Relaxed crystal structures

VReB3 (Cmcm), relaxed in PBE:
{"group": "Cmcm", "cell": {"a": 3.023, "b": 19.432, "c": 2.99}, "sites": [["V", "4c", 0, 0.4336, 0.25], ["Re", "4c", 0, 0.6977, 0.25], ["B", "4c", 0, 0.0223, 0.25], ["B", "4c", 0, 0.1115, 0.25], ["B", "4c", 0, 0.8394, 0.25]]}

VWB3 (Cmcm), relaxed in PBE:
{"group": "Cmcm", "cell": {"a": 3.106, "b": 18.997, "c": 3.035}, "sites": [["V", "4c", 0, 0.4312, 0.25], ["W", "4c", 0, 0.7018, 0.25], ["B", "4c", 0, 0.0221, 0.25], ["B", "4c", 0, 0.113, 0.25], ["B", "4c", 0, 0.837, 0.25]]}

VWB2 (Amm2), relaxed in PBE:
{"group": "Amm2", "cell": {"a": 3.035, "b": 3.122, "c": 8.264}, "sites": [["V", "2a", 0, 0, 0.149], ["B", "2a", 0, 0, 0.447], ["W", "2b", 0.5, 0, 0.8572], ["B", "2b", 0.5, 0, 0.5703]]}

VReB2 (Amm2), relaxed in PBE:
{"group": "Amm2", "cell": {"a": 3.013, "b": 3.073, "c": 8.234}, "sites": [["V", "2a", 0, 0, 0.15], ["B", "2a", 0, 0, 0.4515], ["Re", "2b", 0.5, 0, 0.8605], ["B", "2b", 0.5, 0, 0.5756]]}

VReB2 (I41md), relaxed in PBE:
{"group": "I4_1md", "cell": {"a": 3.041, "c": 16.466}, "sites": [["V", "4a", 0, 0, 0.075], ["B", "4a", 0, 0, 0.2256], ["B", "4a", 0, 0, 0.538], ["Re", "4a", 0, 0, 0.6805]]}

V3B2 (P4/mbm), relaxed in PBE:
{"group": "P4/mbm", "cell": {"a": 5.724, "c": 3.017}, "sites": [["V", "2a", 0, 0, 0], ["V", "4h", 0.1785, 0.6785, 0.5], ["B", "4g", 0.3893, 0.8893, 0]]}

V2OsB2 (P4/mbm), relaxed in PBE:
{"group": "P4/mbm", "cell": {"a": 5.767, "c": 3.051}, "sites": [["Os", "2a", 0, 0, 0], ["V", "4h", 0.1703, 0.6703, 0.5], ["B", "4g", 0.3867, 0.8867, 0]]}

V3ReB4 (Cm), relaxed in PBE:
{"group": "Cm", "cell": {"a": 6.138, "b": 5.977, "c": 4.337, "beta": 110.73}, "sites": [["Re", "2a", 0.9285, 0, 0.714], ["V", "2a", 0.4293, 0, 0.7135], ["V", "4b", 0.075, 0.2508, 0.2978], ["B", "4b", 0.2223, 0.25, 0.8873], ["B", "2a", 0.2872, 0, 0.136], ["B", "2a", 0.782, 0, 0.1369]]}

VReB2 (P21/c), relaxed in PBE:
{"group": "P2_1/c", "cell": {"a": 4.314, "b": 4.328, "c": 8.482, "beta": 104.75}, "sites": [["Re", "4e", 0.4415, 0.3701, 0.1426], ["V", "4e", 0.9506, 0.8784, 0.1451], ["B", "4e", 0.9062, 0.372, 0.0623], ["B", "4e", 0.4052, 0.8752, 0.0633]]}

V2WReB4 (Imm2), relaxed in PBE:
{"group": "Imm2", "cell": {"a": 3.06, "b": 3.044, "c": 16.566}, "sites": [["V", "2a", 0, 0, 0.0755], ["V", "2b", 0, 0.5, 0.3243], ["B", "2a", 0, 0, 0.2248], ["B", "2b", 0, 0.5, 0.4755], ["B", "2a", 0, 0, 0.5368], ["B", "2b", 0, 0.5, 0.7862], ["Re", "2a", 0, 0, 0.6793], ["W", "2b", 0, 0.5, 0.9299]]}
